Relaxed structures: amorphous SiO2/HfO2 with an oxide layer of 50% Ge and 50% Po

Each slab has the added oxide between SiO2 below and HfO2 above. Learned potentials melted, quenched and relaxed it. DFT then relaxed only its middle, for up to 12 steps.

A slab (Ge4Hf24O112Po4Si24), relaxed in r2SCAN:
168
Lattice="10.5 0 0 0 10.5 0 0 0 30" pbc="T T F"
O 1.498 8.148 5.493
O 4.139 8.991 5.622
O 9.318 9.075 5.595
O 3.448 6.298 5.913
O 6.758 9.815 5.862
Si 2.994 7.885 6.096
Si 0.307 8.926 6.284
O 0.81 10.486 6.387
Si 5.265 9.789 6.549
Si 8.231 9.89 6.521
O 5.073 0.924 6.723
O 8.931 0.849 6.912
O 4.364 3.748 6.953
O 0.397 2.699 7.165
Si 3.603 5.219 7.173
Si 0.012 1.104 7.276
Si 4.455 2.186 7.56
O 2.082 4.79 7.604
O 2.825 8.132 7.703
O 10.45 8.149 7.702
O 2.952 1.601 7.758
O 5.263 8.869 7.926
O 8.076 9.159 7.954
Si 1.056 3.74 8.274
O 4.382 6.175 8.281
O 8.307 6.559 8.373
Si 9.045 8.014 8.532
Si 4.171 7.804 8.562
O 0.596 0.721 8.774
O 5.297 2.321 8.959
Si 2.056 1.378 9.092
O 6.665 4.502 9.074
O 10.365 4.466 9.08
O 1.795 2.933 9.489
Si 7.514 5.802 9.577
Si 6.313 3.144 9.863
O 3.749 8.088 10.072
O 9.483 8.103 10.117
O 7.652 2.296 10.22
O 2.794 0.65 10.298
O 6.527 6.86 10.357
Si 10.086 4.627 10.67
O 8.613 5.319 10.664
O 5.448 3.539 11.155
O 0.888 5.345 11.326
O 9.807 3.254 11.481
Si 8.577 2.198 11.566
Si 3.618 8.19 11.67
Si 9.269 8.22 11.741
Si 6.535 7.612 11.821
Si 2.737 0.624 11.92
O 9.278 0.798 11.866
O 7.71 8.729 11.853
O 5.139 8.305 12.177
O 3.004 9.566 12.241
O 3.204 4.303 12.262
O 2.789 6.933 12.273
O 3.845 1.74 12.441
Si 4.453 3.287 12.376
O 10.384 9.169 12.421
Si 2.056 5.474 12.459
O 1.31 0.967 12.58
O 9.289 6.826 12.615
O 7.508 2.382 12.758
Si 10.368 0.218 12.945
O 6.73 6.543 13
O 5.392 3.513 13.697
Si 8.168 6.215 13.667
O 8.052 4.601 13.856
O 1.482 5.253 13.947
Si 7.039 3.361 13.963
O 10.09 0.471 14.493
Po 5.858 0.506 14.563
O 7.087 9.441 14.774
Po 1.939 3.312 14.898
O 3.982 10.257 14.913
O 8.426 6.829 15.106
O 0.657 7.858 15.073
O 7.175 2.47 15.297
O 0.095 3.069 15.492
Po 2.767 7.793 15.451
O 3.983 6.126 15.712
O 2.366 1.662 16.283
Hf 9.864 1.318 16.41
Po 10.156 6.655 16.354
O 5.377 1.042 16.489
Ge 7.546 9.135 16.514
Ge 3.595 0.406 16.649
O 2.37 4.208 16.628
O 8.195 0.255 16.79
O 5.387 4.027 16.918
O 2.708 9.361 16.925
O 6.001 8.541 17.01
O 1.887 7.005 17.119
O 9.037 8.26 17.089
Ge 4.021 5.099 17.202
O 8.781 2.675 17.448
Hf 6.676 2.658 17.465
O 0.47 1.225 18.079
O 3.568 1.055 18.366
Hf 2.051 2.621 18.417
O 4.384 6.407 18.416
O 10.458 6.697 18.63
O 3.433 4.13 18.742
O 7.41 6.855 18.847
Hf 2.004 8.187 18.806
O 0.309 3.843 18.933
O 7.524 4.066 18.891
O 0.318 9.265 18.948
Hf 5.701 8.08 19.018
O 7.397 9.364 19.035
O 6.385 1.585 19.109
Ge 9.115 3.241 19.203
O 3.843 8.997 19.16
Hf 9.046 8.096 19.347
O 9.107 1.645 20.045
Hf 0.337 0.386 20.192
O 2.008 1.637 20.207
O 2.136 6.784 20.171
Hf 3.679 0.186 20.271
Hf 7.356 0.382 20.313
Hf 3.878 5.446 20.324
Hf 0.413 5.521 20.334
Hf 7.235 5.547 20.363
O 5.543 6.865 20.621
O 5.549 4.337 20.816
O 9.12 4.274 20.773
O 9.128 6.775 20.79
O 2.029 9.635 20.761
O 9.138 9.685 20.814
O 5.561 9.899 20.776
O 2.08 4.413 20.891
O 0.33 0.301 22.459
O 3.815 0.294 22.453
O 7.335 0.296 22.458
O 3.831 5.546 22.456
O 7.313 5.549 22.458
O 0.332 5.551 22.453
O 3.824 3.017 22.64
O 7.32 3.023 22.646
O 0.33 8.274 22.645
O 3.828 8.27 22.648
O 0.325 3.027 22.656
O 7.332 8.274 22.655
Hf 2.078 4.141 22.937
Hf 5.57 4.143 22.941
Hf 9.072 4.138 22.939
Hf 2.079 9.391 22.939
Hf 5.578 9.384 22.937
Hf 9.082 9.392 22.945
Hf 0.326 1.555 24.042
Hf 3.822 1.554 24.034
Hf 7.323 1.557 24.036
Hf 0.33 6.807 24.036
Hf 3.827 6.803 24.04
Hf 7.326 6.802 24.042
O 2.074 0.263 24.414
O 5.573 0.263 24.401
O 9.08 0.264 24.416
O 2.079 5.513 24.408
O 5.572 5.511 24.419
O 9.075 5.513 24.405
O 2.079 2.705 24.465
O 5.57 2.703 24.465
O 9.068 2.704 24.464
O 2.077 7.955 24.466
O 5.577 7.953 24.468
O 9.082 7.953 24.468

A slab (Ge4Hf24O112Po4Si24), relaxed in r2SCAN:
168
Lattice="10.5 0 0 0 10.5 0 0 0 30" pbc="T T F"
O 9.98 6.447 5.48
O 8.835 9.25 5.501
O 1.002 4.284 5.826
O 8.344 1.584 5.907
Si 9.176 7.733 6.119
O 3.7 4.014 6.244
O 8.813 4.104 6.222
O 4.013 0.08 6.282
O 2.123 1.965 6.347
Si 10.143 5.045 6.321
O 7.734 7.048 6.311
O 5.351 8.254 6.274
Si 8.335 0.041 6.43
O 6.27 3.27 6.492
Si 7.845 2.907 6.743
Si 2.203 3.553 6.652
O 1.362 9.98 6.706
O 6.756 10.362 6.769
Si 2.582 0.539 6.934
O 5.545 5.747 6.862
Si 5.262 9.753 6.898
Si 6.294 7.138 6.992
Si 5.084 4.227 7.06
O 10.095 8.07 7.415
O 9.394 0.018 7.685
Si 0.196 9.522 7.771
O 10.331 5.324 7.923
O 1.98 3.914 8.24
O 7.871 2.614 8.358
O 2.798 0.661 8.534
O 6.611 7.559 8.539
O 4.989 9.603 8.485
O 4.756 4.007 8.63
Si 0.583 4.335 8.97
O 10.26 2.956 9.142
O 0.914 9.46 9.22
Si 5.954 8.724 9.443
Si 8.783 2.658 9.693
Si 2.193 10.324 9.796
O 7.008 9.848 9.855
Si 4.62 3.756 10.207
O 8.706 1.206 10.368
O 0.859 5.135 10.352
O 4.905 2.176 10.515
O 3.052 9.184 10.544
O 8.47 3.88 10.73
O 5.231 7.973 10.682
O 3.155 4.102 10.755
O 1.769 0.897 10.901
Si 7.771 0.092 11.058
O 5.601 4.662 11.179
Si 2.154 5.209 11.346
O 2.833 6.685 11.306
Si 3.76 8.018 11.404
O 8.224 9.312 11.941
O 6.741 0.938 12.002
Si 5.244 1.599 11.991
Si 8.813 4.563 12.188
O 10.114 0.412 12.382
Si 1.238 0.716 12.441
O 9.144 6.113 12.381
Po 10.24 8.861 12.392
O 4.317 0.447 12.612
Si 5.854 4.325 12.759
O 1.719 4.792 12.846
O 5.271 2.84 13.016
O 9.881 3.595 12.966
O 4.125 8.201 12.986
O 1.63 9.75 13.05
O 1.553 2.138 13.101
O 7.443 4.301 13.079
Si 0.906 3.549 13.542
Po 5.528 9.533 13.642
O 5.199 5.311 13.858
O 9.513 8.457 14.202
Po 8.132 6.923 14.541
O 6.566 8.167 15.124
O 3.376 1.929 15.166
O 0.897 3.611 15.151
O 6.829 0.829 15.281
O 9.844 0.979 15.313
Po 8.21 2.299 15.389
O 4.609 9.863 15.446
Ge 5.19 4.896 15.601
O 5.844 3.215 15.799
Hf 4.95 1.434 16.113
O 3.503 4.449 16.129
O 6.932 5.483 16.056
O 9.019 7.09 16.309
O 4.634 6.498 16.37
Hf 2.237 2.879 16.458
O 0.605 9.302 16.518
Si 10.259 0.188 16.663
O 1.292 6.618 16.763
Hf 5.22 8.404 16.887
Ge 10.491 7.723 17.011
O 8.456 2.453 17.338
O 0.845 1.301 17.456
Hf 2.958 5.996 17.531
O 8.979 10.311 17.542
O 3.666 1.687 17.671
Ge 7.053 5.732 17.824
O 3.552 8.07 18.025
O 2.217 4.047 18.203
O 8.681 5.316 18.219
O 6.559 7.43 18.221
O 5.644 9.889 18.17
O 5.861 4.707 18.589
O 6.233 1.835 18.715
O 9.974 7.697 18.69
Hf 8.108 1.101 18.885
Ge 1.21 1.012 19.225
Hf 4.503 0.896 19.325
O 2.498 10.357 19.367
O 2.854 6.147 19.547
O 10.185 0.383 19.762
Hf 9.279 5.795 20.023
Hf 3.009 8.314 20.049
Hf 6.259 8.616 20.043
O 7.807 9.936 20.019
Hf 6.436 3.497 20.154
Hf 2.257 4.305 20.206
Hf 9.709 8.978 20.22
O 1.497 2.326 20.311
O 0.534 4.994 20.392
O 8.007 2.253 20.538
O 4.646 9.805 20.478
O 4.566 2.508 20.581
O 8.204 7.535 20.634
O 7.741 4.902 20.659
O 4.73 7.382 20.678
O 1.051 8.035 20.658
O 2.798 3.562 22.275
O 6.302 3.566 22.277
O 9.799 3.563 22.272
O 2.813 8.816 22.283
O 6.308 8.817 22.287
O 9.804 8.812 22.284
O 2.804 1.039 22.473
O 6.304 1.043 22.479
O 9.804 1.038 22.466
O 2.804 6.292 22.47
O 6.304 6.293 22.477
O 9.804 6.291 22.47
Hf 1.053 2.157 22.757
Hf 4.553 2.158 22.763
Hf 8.055 2.158 22.76
Hf 1.055 7.408 22.765
Hf 4.556 7.409 22.769
Hf 8.056 7.411 22.77
Hf 2.8 4.822 23.856
Hf 6.302 4.823 23.861
Hf 9.802 4.821 23.855
Hf 2.805 10.074 23.864
Hf 6.306 10.075 23.868
Hf 9.806 10.076 23.862
O 1.051 3.532 24.225
O 4.551 3.532 24.23
O 8.053 3.533 24.229
O 1.058 8.783 24.234
O 4.556 8.785 24.239
O 8.056 8.784 24.242
O 1.052 0.725 24.288
O 4.552 0.725 24.293
O 8.059 0.726 24.29
O 1.053 5.972 24.286
O 4.55 5.971 24.292
O 8.055 5.973 24.29

A slab (Ge4Hf24O112Po4Si24), relaxed in r2SCAN:
168
Lattice="10.5 0 0 0 10.5 0 0 0 29" pbc="T T F"
O 6.786 10.088 5.102
O 1.712 0.873 5.23
O 9.535 0.22 5.307
O 4.285 0.281 5.295
O 4.627 8.132 5.361
O 4.343 5.45 5.609
O 7.779 2.079 5.661
O 3.583 2.873 5.654
O 2.183 6.984 5.676
Si 5.308 9.598 5.712
Si 8.001 0.454 5.84
Si 3.167 1.306 5.862
Si 0.483 0.132 6.042
O 9.868 6.897 5.986
Si 3.774 6.914 6.073
O 8.024 4.979 6.253
O 0.832 9.074 6.315
Si 4.42 4.039 6.436
Si 0.841 7.464 6.464
Si 7.532 3.424 6.585
O 5.934 3.531 6.643
Si 8.569 6.41 6.875
O 7.524 7.674 7.117
O 5.565 9.463 7.309
O 7.997 10.326 7.369
O 0.487 0.898 7.488
O 3.092 1.121 7.468
O 3.866 6.94 7.717
O 8.294 2.97 7.936
Si 7.041 9.083 7.871
O 3.903 4.361 7.951
O 1.005 6.893 7.988
Si 1.804 0.98 8.433
O 9.058 6.115 8.386
Si 3.947 5.738 8.824
Si 7.846 1.881 9.079
Si 10.265 6.961 9.058
O 9.807 8.524 9.165
O 6.392 1.751 9.522
O 1.613 2.233 9.479
O 5.423 5.757 9.507
O 6.99 9.13 9.478
O 2.057 10.191 9.476
O 9.091 1.163 9.743
O 2.815 5.806 9.941
O 4.583 9.828 9.972
O 0.121 6.327 10.491
Si 5.906 9.2 10.703
Po 9.974 9.914 10.674
Si 3.199 10.201 10.693
Si 5.758 6.089 11.049
Si 1.903 2.379 11.08
O 5.79 7.673 11.217
O 2.948 1.157 11.41
O 2.622 3.74 11.549
Si 2.974 5.313 11.479
O 7.156 5.38 11.494
O 8.414 8.993 11.6
O 4.489 5.594 11.944
Si 0.581 6.92 11.933
O 0.622 8.519 11.9
O 0.53 2.288 11.957
O 3.177 9.171 11.984
O 8.445 3.074 12.131
O 5.888 9.947 12.194
O 1.982 6.209 12.361
Si 7.419 4.235 12.607
O 9.292 0.543 12.707
Si 9.623 2.128 12.79
O 5.959 3.799 13.101
O 10.089 6.355 13.063
Ge 8.508 9.326 13.34
Po 4.359 9.592 13.61
O 7.832 7.653 13.717
O 8.203 4.927 13.942
Si 8.845 6.473 14.058
O 9.757 2.593 14.35
O 1.71 0.406 14.356
O 2.499 8.278 14.422
O 9.928 9.056 14.41
O 7.348 10.092 14.409
O 6.871 2.254 14.82
O 4.994 8.002 14.848
Ge 1.116 9.321 14.785
Hf 5.154 3.639 14.864
O 3.769 5.113 14.944
O 3.752 2.154 14.991
Si 7.201 0.792 15.426
Po 1.839 2.152 15.542
O 9.375 6.59 15.591
Hf 8.477 3.423 15.743
Hf 3.445 6.85 15.68
O 6.614 4.592 15.905
O 5.896 0.389 16.316
O 0.901 8.671 16.419
O 8.313 1.25 16.534
O 10.08 4.087 16.724
Ge 9.851 7.906 16.661
O 1.81 0.712 16.976
O 4.846 6.502 17.212
Po 6.01 8.405 17.19
O 8.597 8.971 17.261
O 2.352 6.303 17.381
O 4.051 9.153 17.406
O 5.034 3.087 17.461
O 2.287 3.359 17.519
O 7.605 3.264 17.773
O 7.412 6.527 17.814
Hf 6.234 4.908 17.899
Hf 6.31 1.521 17.969
Hf 0.953 4.917 17.975
O 10.282 6.839 18.039
Ge 1.038 0.847 18.545
O 10.442 2.182 18.648
O 6.448 10 18.611
O 0.044 10.006 18.945
Hf 3.622 3.099 19.047
Hf 3.586 6.594 19.113
Hf 8.582 9.953 19.105
O 4.78 1.313 19.258
Hf 8.934 3.163 19.319
O 4.752 4.833 19.294
Hf 8.75 6.437 19.284
O 5.235 7.914 19.32
Hf 4.243 9.702 19.354
O 10.08 4.808 19.478
O 7.787 1.363 19.619
O 2.318 1.271 19.669
O 2.279 4.843 19.662
O 7.514 4.792 19.73
O 2.678 8.332 19.731
O 8.018 8.235 19.831
O 3.582 3.037 21.376
O 8.834 3.033 21.373
O 3.583 6.536 21.375
O 8.832 6.532 21.373
O 3.582 10.034 21.375
O 8.832 10.031 21.374
O 1.054 3.033 21.572
O 6.305 3.032 21.57
O 1.055 6.535 21.57
O 6.303 6.532 21.569
O 1.054 10.035 21.571
O 6.303 10.033 21.569
Hf 2.167 1.284 21.859
Hf 7.417 1.283 21.855
Hf 2.167 4.786 21.859
Hf 7.418 4.783 21.855
Hf 2.168 8.285 21.858
Hf 7.417 8.283 21.856
Hf 4.832 3.033 22.961
Hf 10.08 3.032 22.959
Hf 4.831 6.532 22.959
Hf 10.08 6.532 22.959
Hf 4.831 10.032 22.96
Hf 10.081 10.032 22.96
O 3.533 1.286 23.334
O 8.783 1.285 23.331
O 3.533 4.789 23.335
O 8.783 4.784 23.332
O 3.534 8.285 23.334
O 8.783 8.283 23.331
O 0.725 1.282 23.383
O 5.976 1.282 23.382
O 0.724 4.783 23.381
O 5.976 4.782 23.381
O 0.725 8.283 23.383
O 5.976 8.282 23.379

A slab (Ge4Hf24O112Po4Si24), relaxed in r2SCAN:
168
Lattice="10.5 0 0 0 10.5 0 0 0 29" pbc="T T F"
O 10.209 9.089 5.205
O 7.659 10.104 5.196
O 9.969 1.146 5.293
O 5.818 1.536 5.31
O 5.078 9.391 5.27
O 4.571 6.675 5.386
O 2.568 8.235 5.406
O 1.618 2.688 5.556
Si 9.177 10.267 5.726
Si 6.171 0 5.771
O 4.926 4.071 5.757
O 2.42 5.132 5.797
O 7.561 3.459 5.945
Si 4.148 8.184 5.86
Si 1.2 8.951 5.92
O 1.77 10.483 5.931
Si 0.911 1.338 6.062
Si 6.017 2.934 6.149
Si 4.015 5.354 6.174
Si 1.333 4.062 6.39
O 10.188 4.301 6.397
Si 8.727 3.839 7.034
O 0.701 8.116 7.224
O 6.209 0.022 7.401
O 9.097 10.41 7.366
O 4.386 8.223 7.482
O 0.667 1.459 7.661
O 5.759 2.565 7.72
O 4.184 5.686 7.783
O 1.819 3.884 7.912
O 8.077 5.046 7.895
O 8.884 2.545 8.007
Si 9.695 1.157 8.252
Si 5.887 1.155 8.511
Si 4.749 7.035 8.543
O 6.361 6.863 8.753
Si 0.97 7.788 8.758
O 1.326 6.216 8.927
Si 7.348 5.666 9.191
Si 1.766 4.709 9.301
O 4.68 0.484 9.358
O 10.092 8.055 9.504
O 2.107 8.678 9.479
O 9.562 0.841 9.815
O 6.856 1.697 9.761
O 6.619 4.421 9.881
O 3.188 4.738 10.041
O 4.124 7.164 9.998
O 8.29 6.388 10.268
O 0.757 4.012 10.391
Si 6.407 3.013 10.628
Si 9.098 7.696 10.714
Si 3.022 8.102 10.695
O 4.798 2.893 10.833
Si 4.24 0.362 10.915
O 2.768 1.073 10.921
O 8.411 9.167 10.933
Si 9.331 10.486 11.17
O 3.917 9.29 11.306
Si 3.888 4.144 11.358
O 0.352 10.047 11.582
O 2.201 7.375 11.869
Si 1.022 3.688 11.976
O 5.42 0.542 12.054
Ge 1.503 0.75 12.068
O 7.046 3.187 12.095
O 9.816 7.196 12.068
O 2.646 3.458 12.209
O 8.673 0.803 12.404
O 0.523 2.178 12.387
O 4.576 5.058 12.456
O 7.123 7.718 12.734
O 0.551 4.822 12.975
O 2.428 10.49 13.336
Po 0.783 7.047 13.354
Po 5.758 9.342 13.357
Si 6.726 3.457 13.657
Si 8.351 0.961 13.982
O 6.918 4.996 14.115
Ge 7.362 6.679 14.138
O 0.219 8.844 14.162
O 5.259 2.975 14.255
O 7.227 10.312 14.336
O 7.808 2.449 14.357
Po 3.584 4.097 14.451
Ge 2.882 0.545 14.906
O 2.531 2.307 14.927
O 8.953 6.588 14.913
O 9.6 0.764 15.03
O 6.171 7.685 15.035
O 4.318 10.143 15.318
O 10.38 4.2 15.783
O 1.471 0.337 15.992
Hf 0.175 2.273 16.103
Hf 0.067 9.295 16.077
O 3.315 7.436 16.216
Ge 9.861 5.808 16.321
O 3.571 4.355 16.438
O 0.441 7.258 16.362
Hf 5.117 8.067 16.7
O 9.414 1.864 17.547
O 9.118 9.384 17.454
O 6.017 6.53 17.551
O 8.812 5.624 17.709
O 6.352 9.494 17.737
O 6.633 1.903 17.805
O 1.344 2.456 17.787
O 1.03 5.496 17.869
Hf 2.254 7.322 17.907
O 1.167 9.193 17.952
Hf 7.914 0.431 18.139
Hf 2.702 4.276 18.244
Po 2.836 0.686 18.402
O 3.896 8.671 18.436
O 3.829 2.624 18.7
O 3.422 5.956 18.792
Hf 7.181 5.947 18.958
Hf 5.677 2.295 19.438
Hf 10.435 2.286 19.453
Hf 10.254 8.971 19.471
Hf 5.471 9.249 19.544
O 9.406 0.4 19.627
Hf 10.393 5.596 19.555
O 9.169 7.278 19.586
O 4.328 0.469 19.746
O 9.35 3.913 19.683
O 6.53 4.129 19.772
O 6.792 0.451 19.938
O 1.499 0.695 19.891
O 1.246 7.478 19.88
O 1.425 3.953 19.956
O 6.577 7.574 19.985
O 0.225 2.245 21.602
O 5.475 2.248 21.606
O 0.23 5.748 21.605
O 5.478 5.746 21.605
O 0.228 9.25 21.605
O 5.478 9.249 21.607
O 2.753 2.247 21.804
O 8.004 2.246 21.802
O 2.757 5.745 21.803
O 8.006 5.747 21.8
O 2.756 9.247 21.803
O 8.005 9.247 21.809
Hf 1.642 0.496 22.088
Hf 6.893 0.497 22.092
Hf 1.643 3.997 22.089
Hf 6.892 3.997 22.089
Hf 1.645 7.496 22.089
Hf 6.894 7.496 22.091
Hf 4.228 2.246 23.193
Hf 9.479 2.245 23.19
Hf 4.23 5.745 23.192
Hf 9.479 5.745 23.19
Hf 4.23 9.247 23.192
Hf 9.482 9.245 23.193
O 0.278 0.497 23.562
O 3.085 0.497 23.615
O 5.526 0.498 23.564
O 8.336 0.498 23.617
O 0.275 3.996 23.56
O 3.083 3.997 23.618
O 5.525 3.995 23.562
O 8.334 3.997 23.613
O 0.277 7.498 23.561
O 3.086 7.497 23.614
O 5.527 7.495 23.563
O 8.336 7.494 23.617

A slab (Ge4Hf24O112Po4Si24), relaxed in r2SCAN:
168
Lattice="10.5 0 0 0 10.5 0 0 0 30" pbc="T T F"
O 7.376 3.233 5.218
O 6.539 0.26 5.626
Si 7.037 1.801 6.003
O 9.09 5.178 6.118
O 6.461 5.6 6.172
Si 7.638 4.477 6.258
O 8.537 1.467 6.531
O 4.227 7.091 6.631
O 10.352 9.984 6.587
O 5.668 2.308 6.743
O 6.605 8.215 6.69
O 0.634 2.072 6.811
O 10.481 7.232 6.846
Si 6.073 9.755 6.842
Si 5.798 6.813 7.001
O 4.453 9.65 6.979
Si 9.944 0.983 7.117
O 2.06 8.692 7.113
O 3.15 3.108 7.208
O 0.946 4.693 7.219
Si 10.15 5.696 7.243
Si 3.575 8.362 7.449
Si 0.469 8.68 7.363
Si 1.544 3.213 7.549
O 7.687 3.846 7.757
Si 4.573 2.698 7.868
O 6.627 10.364 8.258
O 5.784 6.479 8.608
O 9.738 0.863 8.718
O 9.519 5.755 8.736
O 4.537 1.378 8.824
O 5.279 3.87 8.783
O 0.088 8.867 8.945
O 3.736 7.984 9.038
O 1.504 2.949 9.136
Si 6.876 3.673 9.141
Si 5.978 0.838 9.39
O 6.979 2.122 9.579
Si 5.111 7.393 9.725
O 6.333 8.419 9.842
Si 9.86 10.107 9.753
O 7.581 4.661 10.214
Si 9.153 5.072 10.179
Si 1.145 3.664 10.543
O 10.008 3.714 10.527
O 8.488 9.658 10.553
O 1.534 5.261 10.742
O 6.019 0.174 10.863
O 0.386 0.039 10.953
Si 6.944 9.332 10.998
O 4.936 6.755 11.19
O 1.143 7.889 11.172
O 9.612 6.159 11.296
Si 0.706 6.39 11.589
O 1.913 2.873 11.732
Ge 0.757 9.285 12.111
O 6.545 8.559 12.376
Si 5.404 7.393 12.633
O 4.034 4.061 13.001
Si 2.645 3.256 13.151
O 1.017 6.405 13.154
O 3.955 7.826 13.24
O 1.964 9.843 13.211
O 9.881 9.322 13.251
O 5.99 6.293 13.643
O 7.333 3.55 13.746
O 8.081 0.922 13.867
O 2.982 1.909 14.002
O 1.49 4.011 14.004
Ge 3.263 9.099 14.144
O 4.531 10.281 14.066
Hf 5.579 4.46 14.186
Po 10.009 0.514 14.344
O 5.601 2.055 14.523
Si 7.25 2.154 14.52
Si 1.294 5.556 14.492
Si 4.236 1.202 14.743
O 2.651 6.029 15.236
O 0.072 5.724 15.494
O 2.674 8.968 15.768
O 4.732 4.328 15.955
O 7.898 8.237 16.031
O 7.717 2.258 16.084
O 9.748 10.335 16.128
O 7.399 5.062 16.163
O 3.923 1.041 16.325
O 6.418 10.426 16.619
Hf 3.412 5.412 16.928
Hf 7.107 6.849 17.031
Ge 8.013 3.698 17.074
O 1.864 4.046 17.285
O 1.459 1.137 17.395
O 9.698 3.677 17.402
Hf 8.189 9.718 17.389
Hf 2.672 10.089 17.42
Hf 0.147 5.45 17.456
O 5.011 6.732 17.517
Po 5.59 1.248 17.854
O 1.849 6.594 17.916
O 8.944 6.465 18.125
Ge 1.922 2.564 18.262
O 7.112 3.516 18.545
O 7.135 8.312 18.494
O 3.619 2.601 18.75
O 4.293 10.332 18.679
O 7.353 0.587 18.915
O 9.484 9.185 19.012
O 1.954 9.328 19.083
O 3.86 5.343 19.226
Si 5.09 6.492 19.188
O 6.639 5.979 19.354
O 0.374 5.108 19.467
O 1.077 2.523 19.798
Po 8.515 7.5 19.905
Hf 1.855 6.519 19.976
O 4.583 7.738 20.019
O 0.054 7.428 20.435
Hf 7.201 4.182 20.504
Hf 0.515 9.423 20.643
O 5.922 2.548 20.682
Hf 3.714 9.455 20.692
Hf 7.363 0.946 20.844
O 8.673 2.702 20.757
Po 3.952 3.57 20.762
Hf 10.455 3.76 20.834
O 8.855 5.275 21.152
O 2.216 8.062 21.172
O 2.092 0.125 21.302
O 2.074 4.959 21.29
O 5.41 5.007 21.273
O 5.552 10.453 21.263
O 9.101 10.468 21.3
O 0.292 3.937 22.929
O 3.786 3.938 22.928
O 7.289 3.942 22.923
O 0.286 9.188 22.926
O 3.795 9.19 22.924
O 7.285 9.191 22.927
O 0.288 1.213 23.126
O 3.791 1.213 23.12
O 7.289 1.218 23.111
O 0.291 6.463 23.122
O 3.789 6.465 23.118
O 7.288 6.466 23.119
Hf 2.038 0.101 23.409
Hf 5.541 0.098 23.409
Hf 9.036 0.101 23.41
Hf 2.039 5.348 23.414
Hf 5.538 5.35 23.409
Hf 9.038 5.352 23.409
Hf 0.288 2.686 24.514
Hf 3.79 2.683 24.511
Hf 7.288 2.685 24.505
Hf 0.289 7.935 24.509
Hf 3.79 7.934 24.509
Hf 7.288 7.935 24.51
O 2.04 1.535 24.937
O 5.543 1.534 24.934
O 9.034 1.537 24.936
O 2.038 3.976 24.888
O 5.537 3.975 24.879
O 9.037 3.978 24.881
O 2.04 6.787 24.937
O 5.537 6.784 24.936
O 9.038 6.786 24.935
O 2.039 9.228 24.878
O 5.538 9.227 24.885
O 9.034 9.228 24.882
